Relaxed structures: P21/m TiS3(10-1) on Fd-3m Ge(111)

2 cells of TiS3(10-1) on 5 of Ge(111), with [010] along [1-21]; the film is strained by +4.8% and +1.8% in the plane and −1.4% along its normal. The learned potential PET-MAD placed the film on the substrate, for up to three pairs of terminations. DFT then relaxed up to 6 Å on each side of the interface, with the rest of the substrate held and the rest of the film rigid, and the same atoms of each slab alone.

The interface (70 Ge, 5 H, 60 S and 20 Ti atoms), relaxed in r2SCAN+rVV10:
155
Lattice="0 6.9296 0 -10.002 -3.4648 0 0 0 60.48" pbc="T T F"
H -7.991 -2.309 7.894
H -9.992 1.156 7.894
H -5.991 1.156 7.894
H -1.99 1.156 7.894
H -3.99 4.621 7.894
Ge -7.993 -2.308 9.436
Ge -9.993 1.157 9.436
Ge -5.992 1.157 9.436
Ge -1.992 1.157 9.436
Ge -3.992 4.622 9.436
Ge -9.994 -1.153 10.215
Ge -5.993 -1.153 10.215
Ge -7.994 2.312 10.215
Ge -3.993 2.312 10.215
Ge -1.992 5.776 10.215
Ge -9.995 -1.154 12.66
Ge -5.994 -1.154 12.66
Ge -7.994 2.31 12.66
Ge -3.993 2.311 12.66
Ge -1.993 5.775 12.66
Ge -7.995 0 13.482
Ge -3.994 0 13.482
Ge -9.995 3.465 13.482
Ge -5.994 3.465 13.482
Ge -1.993 3.465 13.482
Ge -8.002 0 15.931
Ge -4.001 0 15.931
Ge 0 0 15.931
Ge -6.001 3.465 15.931
Ge -2 3.465 15.931
Ge -8.002 -2.31 16.748
Ge -6.001 1.155 16.748
Ge -2 1.155 16.748
Ge -4.001 4.62 16.748
Ge 0 4.62 16.748
Ge -8.002 -2.31 19.198
Ge -6.001 1.155 19.198
Ge -2 1.155 19.198
Ge -4.001 4.62 19.198
Ge 0 4.62 19.198
Ge -6.001 -1.155 20.014
Ge -8.002 2.31 20.014
Ge -4.001 2.31 20.014
Ge 0 2.31 20.014
Ge -2 5.775 20.014
Ge -6.001 -1.155 22.464
Ge -8.002 2.31 22.464
Ge -4.001 2.31 22.464
Ge 0 2.31 22.464
Ge -2 5.775 22.464
Ge -8.002 0 23.281
Ge -4.001 0 23.281
Ge 0 0 23.281
Ge -6.001 3.465 23.281
Ge -2 3.465 23.281
Ge -8.016 0.01 25.711
Ge -5.991 3.485 25.703
Ge -1.988 3.451 25.732
Ge -3.965 0.032 25.761
Ge -0.04 0.018 25.758
Ge -8.004 -2.307 26.486
Ge -6.015 1.176 26.474
Ge -3.973 4.625 26.503
Ge -0.007 4.625 26.551
Ge -1.991 1.197 26.729
Ge -7.961 -2.271 28.913
Ge -6.016 1.212 28.894
Ge -3.955 4.622 28.937
Ge -0.04 4.666 29.011
Ge -2.001 1.231 29.305
Ge -5.941 -1.098 29.6
Ge -8.031 2.367 29.726
Ge -9.799 -1.073 29.936
Ge -4.16 2.386 29.928
Ge -2.034 5.762 29.93
S -5.563 -0.963 31.808
S -8.381 2.515 31.981
S -8.835 -0.961 32.075
S -5.002 2.502 32.066
S -1.483 4.386 32.376
S -1.505 0.804 32.457
Ti -6.853 0.832 33.065
Ti -6.879 4.269 33.067
Ti -0.633 2.53 33.987
Ti -0.652 6.009 34.06
S -2.45 4.242 34.176
S -2.446 0.793 34.261
S -6.287 -0.92 34.527
S -6.192 2.547 34.51
S -9.024 -2.679 34.682
S -9.025 0.822 34.669
S -0.867 2.546 36.58
S -0.88 6 36.598
S -3.701 0.756 36.934
S -3.701 4.221 36.934
S -7.479 -0.915 37.028
S -7.479 2.55 37.028
Ti -9.257 -2.656 37.324
Ti -9.257 0.809 37.324
Ti -2.767 -0.953 38.48
Ti -2.767 2.512 38.48
S -4.549 0.771 38.776
S -4.549 4.236 38.776
S -8.323 -0.9 38.87
S -8.323 2.565 38.87
S -1.158 0.794 39.201
S -1.158 4.259 39.201
S -2.971 -0.941 41.103
S -2.971 2.524 41.103
S -5.809 0.756 41.434
S -5.809 4.221 41.434
S -9.586 -0.915 41.527
S -9.586 2.549 41.527
Ti -1.363 0.809 41.824
Ti -1.363 4.273 41.824
Ti -4.874 -0.953 42.979
Ti -4.874 2.512 42.979
S -6.657 0.771 43.276
S -6.657 4.236 43.276
S -0.429 2.565 43.369
S -0.429 6.03 43.369
S -3.266 0.794 43.7
S -3.266 4.259 43.7
S -5.079 -0.941 45.602
S -5.079 2.524 45.602
S -7.917 -2.709 45.933
S -7.917 0.756 45.933
S -1.692 2.549 46.026
S -1.692 6.014 46.026
Ti -3.47 0.809 46.323
Ti -3.47 4.273 46.323
Ti -6.982 -0.953 47.479
Ti -6.982 2.512 47.479
S -8.764 -2.693 47.775
S -8.764 0.771 47.775
S -2.536 2.565 47.869
S -2.536 6.03 47.869
S -5.373 0.794 48.2
S -5.373 4.259 48.2
S -7.194 -0.948 50.032
S -7.194 2.517 50.032
S -0.15 0.785 50.435
S -0.15 4.25 50.435
S -3.856 -0.95 50.611
S -3.856 2.515 50.611
Ti -5.641 0.785 50.852
Ti -5.641 4.25 50.852
Ti -8.955 -0.949 51.784
Ti -8.955 2.516 51.784
S -4.785 -0.945 52.424
S -0.679 0.781 52.415
S -4.785 2.52 52.424
S -0.679 4.246 52.415
S -7.524 0.783 52.648
S -7.524 4.248 52.648

The strained slab of P21/m TiS3(10-1) alone (60 S and 20 Ti atoms), relaxed in r2SCAN+rVV10:
80
Lattice="0 6.9296 0 -10.002 -3.4648 0 0 0 33.6" pbc="T T F"
S -8.774 -0.885 6.523
S -8.774 2.58 6.523
S -5.607 -0.889 6.741
S -5.607 2.575 6.741
S -1.487 0.844 6.76
S -1.487 4.309 6.76
Ti -7.332 0.844 7.383
Ti -7.332 4.309 7.383
Ti -0.643 2.58 8.34
Ti -0.643 6.045 8.34
S -2.432 0.852 8.569
S -2.432 4.317 8.569
S -6.104 -0.885 8.727
S -6.104 2.58 8.727
S -9.07 -2.618 9.17
S -9.07 0.847 9.17
S -0.906 2.576 10.996
S -0.906 6.041 10.996
S -3.732 0.795 11.334
S -3.732 4.26 11.334
S -7.509 -0.876 11.427
S -7.509 2.589 11.427
Ti -9.288 -2.617 11.724
Ti -9.288 0.848 11.724
Ti -2.797 -0.914 12.88
Ti -2.797 2.551 12.88
S -4.58 0.81 13.176
S -4.58 4.275 13.176
S -8.354 -0.861 13.27
S -8.354 2.604 13.27
S -1.189 0.833 13.601
S -1.189 4.298 13.601
S -3.001 -0.902 15.502
S -3.001 2.563 15.502
S -5.839 0.795 15.833
S -5.839 4.26 15.833
S -9.617 -0.876 15.927
S -9.617 2.588 15.927
Ti -1.393 0.848 16.223
Ti -1.393 4.312 16.223
Ti -4.905 -0.914 17.379
Ti -4.905 2.551 17.379
S -6.687 0.81 17.675
S -6.687 4.275 17.675
S -0.459 2.604 17.769
S -0.459 6.069 17.769
S -3.296 0.833 18.1
S -3.296 4.298 18.1
S -5.109 -0.902 20.001
S -5.109 2.563 20.001
S -7.947 -2.67 20.333
S -7.947 0.795 20.333
S -1.722 2.588 20.426
S -1.722 6.053 20.426
Ti -3.501 0.848 20.723
Ti -3.501 4.312 20.723
Ti -7.012 -0.914 21.878
Ti -7.012 2.551 21.878
S -8.794 -2.654 22.174
S -8.794 0.81 22.174
S -2.567 -0.861 22.268
S -2.567 2.604 22.268
S -5.404 0.833 22.599
S -5.404 4.298 22.599
S -7.225 -0.909 24.431
S -7.225 2.556 24.431
S -0.181 0.824 24.834
S -0.181 4.289 24.834
S -3.886 -0.911 25.011
S -3.886 2.554 25.011
Ti -5.671 0.824 25.252
Ti -5.671 4.289 25.252
Ti -8.986 -0.91 26.184
Ti -8.986 2.555 26.184
S -4.815 -0.906 26.824
S -0.709 0.82 26.815
S -4.815 2.559 26.824
S -0.709 4.285 26.815
S -7.554 0.822 27.047
S -7.554 4.287 27.047
